Relaxed point defects in Al2SnMgN4 (I-4)

Each is one defect in a periodic cell, named by the atoms that it adds and removes. Nearby atoms may have rearranged, and its site needn't be the most stable one. Unless it was free, the lattice is the bulk crystal's, which may come from another functional.

One interstitial H atom (Al10HMg5N20Sn5, net moment 1 μB), relaxed in r2SCAN with the lattice free:
41
Lattice="6.9406 -2.3432 -4.5393 2.2682 6.9493 -4.5676 2.2739 6.925 4.5328" pbc="T T T"
Mg 6.903 4.612 -6.828
Al 9.223 6.888 -6.829
N 7.801 1.578 -5.916
N 8.094 5.875 -5.676
N 5.702 3.345 -5.65
Sn 9.19 9.217 -4.6
Al 6.851 2.359 -4.481
Sn 4.564 4.654 -4.544
Al 6.933 6.877 -4.545
N 10.493 10.394 -3.477
N 5.94 1.113 -3.383
N 7.927 3.441 -3.38
N 3.282 3.473 -3.398
N 5.912 5.748 -3.393
N 3.285 8.054 -3.391
N 7.901 8.072 -3.412
Mg 4.589 2.276 -2.265
Al 6.908 4.593 -2.264
Al 2.301 4.681 -2.327
Mg 9.214 6.833 -2.3
Mg 4.603 6.909 -2.26
Al 6.873 9.227 -2.271
H 9.373 8.908 -2.016
N 3.42 10.233 -1.152
N 5.702 12.869 -1.176
N 3.542 0.873 -1.144
N 5.762 3.579 -1.149
N 3.443 5.585 -1.133
N 8.057 5.598 -1.14
N 5.747 8.219 -1.128
Sn 2.361 2.211 -0.016
Al 4.603 4.569 -0.004
Sn 2.296 6.904 -0.01
Sn 6.904 6.901 -0.004
Al 4.578 9.231 -0.009
N 5.603 5.736 1.118
N 3.609 8.051 1.133
N 3.633 3.422 1.162
Mg 2.298 4.583 2.259
Al 4.612 6.882 2.26
Al 2.284 6.934 4.52
